Relaxed structures: R-3c Fe2O3(10-11) on Pca21 HfO2(100)

2 cells of Fe2O3(10-11) on 2 of HfO2(100), with [1-210] along [001]; the film is strained by +4.7% and +0.9% in the plane and −1.7% along its normal. The learned potential PET-MAD placed the film on the substrate, for up to three pairs of terminations. DFT then relaxed up to 6 Å on each side of the interface, with the rest of the substrate held and the rest of the film rigid, and the same atoms of each slab alone.

The interface (44 Fe, 28 Hf and 122 O atoms), relaxed in r2SCAN+rVV10:
194
Lattice="0 5.0371 0 -10.0294 0 0 0 0 53.76" pbc="T T F"
O -10.015 3.817 6.562
O -5 3.817 6.562
O -7.566 1.127 6.748
O -2.552 1.127 6.748
Hf -8.826 2.534 7.496
Hf -3.812 2.534 7.496
Hf -6.237 4.989 7.678
Hf -1.223 4.989 7.678
O -7.309 3.434 8.364
O -2.295 3.434 8.364
O -9.947 1.286 8.613
O -4.932 1.286 8.613
O -9.92 3.794 9.152
O -4.905 3.794 9.152
O -7.291 0.844 9.49
O -2.277 0.844 9.49
Hf -6.211 2.518 10.087
Hf -1.196 2.518 10.087
Hf -8.851 5.009 10.412
Hf -3.836 5.009 10.412
O -7.85 3.27 10.983
O -2.835 3.27 10.983
O -5.198 1.26 11.404
O -0.183 1.26 11.404
O -5.206 3.772 11.711
O -0.191 3.772 11.711
O -7.884 0.694 12.198
O -2.869 0.694 12.198
Hf -8.864 2.522 12.717
Hf -3.849 2.522 12.717
Hf -6.18 0.003 13.058
Hf -1.165 0.003 13.058
O -7.16 3.213 13.576
O -2.146 3.213 13.576
O -9.826 1.261 14.113
O -4.812 1.261 14.113
O -9.826 3.779 14.272
O -4.812 3.779 14.272
O -7.16 0.694 14.81
O -2.146 0.694 14.81
Hf -6.18 2.522 15.328
Hf -1.165 2.522 15.328
Hf -8.864 0.003 15.669
Hf -3.849 0.003 15.669
O -7.884 3.213 16.187
O -2.869 3.213 16.187
O -5.218 1.261 16.724
O -0.203 1.261 16.724
O -5.218 3.779 16.884
O -0.203 3.779 16.884
O -7.884 0.694 17.421
O -2.869 0.694 17.421
Hf -8.864 2.522 17.939
Hf -3.849 2.522 17.939
Hf -6.18 0.003 18.28
Hf -1.165 0.003 18.28
O -7.16 3.213 18.799
O -2.146 3.213 18.799
O -9.822 1.227 19.294
O -4.829 1.268 19.274
O -9.845 3.74 19.538
O -4.789 3.806 19.56
O -2.182 0.728 20.042
O -7.142 0.698 20.061
Hf -6.112 2.515 20.558
Hf -1.221 2.504 20.582
Hf -8.808 4.96 20.849
Hf -3.835 0.019 20.97
O -7.809 3.176 21.47
O -2.804 3.329 21.537
O -0.127 1.176 21.81
O -5.035 1.396 21.812
O -0.16 3.712 22.198
O -5.231 3.838 22.305
O -7.879 0.552 22.721
O -2.765 0.893 22.744
Hf -8.84 2.335 23.079
Hf -3.92 2.482 23.326
Hf -1.135 5.027 23.439
Hf -6.399 4.665 23.817
O -2.381 3.605 24.189
O -5.104 1.036 24.336
O -0.237 1.687 24.366
O -7.451 2.965 24.355
O -4.987 3.397 25.045
O -0.072 4.416 25.113
O -7.486 0.422 25.478
Fe -6.265 1.948 25.566
Fe -1.114 2.913 25.637
O -2.606 1.901 26.111
Fe -9.201 0.654 26.197
Fe -3.807 3.531 26.596
O -9.671 2.411 26.898
O -4.569 0.171 27.043
O -1.985 4.202 27.262
O -6.744 2.079 27.354
Fe -2.822 0.905 27.688
Fe -7.927 3.368 27.89
O -9.246 4.864 27.988
O -4.178 2.525 28.164
Fe -5.602 0.903 28.475
Fe -0.708 3.385 28.463
O -1.429 1.652 28.877
O -6.542 4.318 28.879
O -8.757 2.588 29.425
O -3.749 0.15 29.457
Fe -9.578 0.856 29.689
Fe -4.547 3.452 29.759
O -5.976 1.912 30.137
O -0.944 4.377 30.109
Fe -2.403 0.929 30.564
Fe -7.374 3.445 30.603
O -8.184 0.18 30.908
O -3.169 2.699 30.908
O -0.574 1.655 31.392
O -5.589 4.173 31.392
Fe -6.379 0.895 31.74
Fe -1.365 3.413 31.74
O -7.86 2.455 32.154
O -2.845 4.973 32.154
Fe -9.22 0.924 32.582
Fe -4.205 3.442 32.582
O -5.052 1.695 32.933
O -0.037 4.213 32.933
O -7.356 0.14 33.422
O -2.341 2.659 33.422
Fe -3.191 0.912 33.772
Fe -8.206 3.431 33.772
O -9.564 1.897 34.201
O -4.549 4.416 34.201
Fe -6.031 0.941 34.615
Fe -1.016 3.46 34.615
O -1.806 0.18 34.961
O -6.821 2.699 34.961
O -4.226 1.655 35.446
O -9.241 4.173 35.446
Fe -0.002 0.895 35.794
Fe -5.016 3.413 35.794
O -1.482 2.455 36.207
O -6.497 4.973 36.207
Fe -2.842 0.924 36.636
Fe -7.857 3.442 36.636
O -8.703 1.695 36.986
O -3.689 4.213 36.986
O -0.978 0.14 37.476
O -5.993 2.659 37.476
Fe -6.843 0.912 37.826
Fe -1.828 3.431 37.826
O -3.186 1.897 38.254
O -8.201 4.416 38.254
Fe -9.682 0.941 38.669
Fe -4.668 3.46 38.669
O -5.458 0.18 39.015
O -0.443 2.699 39.015
O -7.878 1.655 39.5
O -2.863 4.173 39.5
Fe -3.653 0.895 39.847
Fe -8.668 3.413 39.847
O -5.134 2.455 40.261
O -0.119 4.973 40.261
Fe -6.494 0.924 40.689
Fe -1.479 3.442 40.689
O -2.325 1.695 41.04
O -7.34 4.213 41.04
O -4.63 0.14 41.529
O -9.645 2.659 41.529
Fe -0.465 0.912 41.88
Fe -5.48 3.431 41.88
O -6.88 1.939 42.219
O -1.865 4.457 42.219
Fe -3.305 0.915 42.724
Fe -8.319 3.434 42.724
O -9.102 0.122 43.098
O -4.087 2.641 43.098
O -1.462 1.67 43.53
O -6.477 4.189 43.53
Fe -7.27 0.913 43.735
Fe -2.256 3.432 43.735
O -8.641 2.297 44.295
O -3.627 4.815 44.295
Fe -0.076 0.846 44.833
Fe -5.091 3.365 44.833
O -6.042 1.727 44.937
O -1.027 4.246 44.937
O -3.352 2.388 45.757
O -8.367 4.907 45.757
Fe -3.641 0.541 46.064
Fe -8.656 3.06 46.064
O -0.319 2.138 46.342
O -5.334 4.657 46.342
Fe -6.796 0.796 46.453
Fe -1.781 3.315 46.453
O -7.511 2.257 47.225
O -2.497 4.775 47.225

The strained slab of R-3c Fe2O3(10-11) alone (44 Fe and 66 O atoms), relaxed in r2SCAN+rVV10:
110
Lattice="0 5.0371 0 -10.0294 0 0 0 0 35.84" pbc="T T F"
O -5.259 2.281 6.975
O -0.245 4.8 6.975
Fe -5.989 0.79 7.64
Fe -0.975 3.308 7.64
O -2.43 2.128 7.764
O -7.445 4.647 7.764
Fe -9.1 0.585 8.07
Fe -4.085 3.104 8.07
O -9.493 2.434 8.4
O -4.479 4.952 8.4
O -6.77 1.757 9.155
O -1.755 4.276 9.155
Fe -2.68 0.859 9.286
Fe -7.694 3.378 9.286
O -4.162 2.336 9.827
O -9.176 4.855 9.827
Fe -5.535 0.876 10.356
Fe -0.52 3.395 10.356
O -1.354 1.669 10.566
O -6.369 4.188 10.566
O -3.7 0.109 11.046
O -8.715 2.628 11.046
Fe -9.499 0.894 11.405
Fe -4.484 3.413 11.405
O -5.929 1.899 11.883
O -0.915 4.417 11.883
Fe -2.359 0.914 12.234
Fe -7.374 3.432 12.234
O -8.128 0.174 12.606
O -3.114 2.692 12.606
O -0.519 1.648 13.091
O -5.534 4.167 13.091
Fe -6.324 0.888 13.438
Fe -1.309 3.407 13.438
O -7.805 2.448 13.852
O -2.79 4.967 13.852
Fe -9.164 0.917 14.28
Fe -4.15 3.436 14.28
O -4.996 1.688 14.631
O -10.011 4.206 14.631
O -7.301 0.134 15.12
O -2.286 2.652 15.12
Fe -3.136 0.906 15.471
Fe -8.15 3.424 15.471
O -9.509 1.89 15.899
O -4.494 4.409 15.899
Fe -5.975 0.934 16.314
Fe -0.961 3.453 16.314
O -1.751 0.174 16.66
O -6.765 2.692 16.66
O -4.171 1.648 17.145
O -9.185 4.167 17.145
Fe -9.976 0.888 17.492
Fe -4.961 3.407 17.492
O -1.427 2.448 17.906
O -6.442 4.967 17.906
Fe -2.787 0.917 18.334
Fe -7.801 3.436 18.334
O -8.648 1.688 18.685
O -3.633 4.206 18.685
O -0.923 0.134 19.174
O -5.938 2.652 19.174
Fe -6.787 0.906 19.524
Fe -1.773 3.424 19.524
O -3.131 1.89 19.953
O -8.146 4.409 19.953
Fe -9.627 0.934 20.367
Fe -4.612 3.453 20.367
O -5.402 0.174 20.713
O -0.388 2.692 20.713
O -7.822 1.648 21.198
O -2.808 4.167 21.198
Fe -3.598 0.888 21.546
Fe -8.612 3.407 21.546
O -5.079 2.448 21.959
O -0.064 4.967 21.959
Fe -6.438 0.917 22.387
Fe -1.424 3.436 22.387
O -2.27 1.688 22.738
O -7.285 4.206 22.738
O -4.574 0.134 23.228
O -9.589 2.652 23.228
Fe -0.41 0.906 23.578
Fe -5.424 3.424 23.578
O -6.825 1.932 23.918
O -1.81 4.451 23.918
Fe -3.249 0.909 24.423
Fe -8.264 3.427 24.423
O -9.047 0.116 24.796
O -4.032 2.634 24.796
O -1.407 1.663 25.228
O -6.421 4.182 25.228
Fe -7.215 0.907 25.433
Fe -2.2 3.425 25.433
O -8.586 2.29 25.994
O -3.571 4.809 25.994
Fe -0.021 0.839 26.531
Fe -5.036 3.358 26.531
O -5.986 1.72 26.635
O -0.971 4.239 26.635
O -3.297 2.381 27.455
O -8.312 4.9 27.455
Fe -3.586 0.534 27.763
Fe -8.601 3.053 27.763
O -0.264 2.131 28.04
O -5.278 4.65 28.04
Fe -6.741 0.79 28.152
Fe -1.726 3.308 28.152
O -7.456 2.25 28.923
O -2.441 4.769 28.923
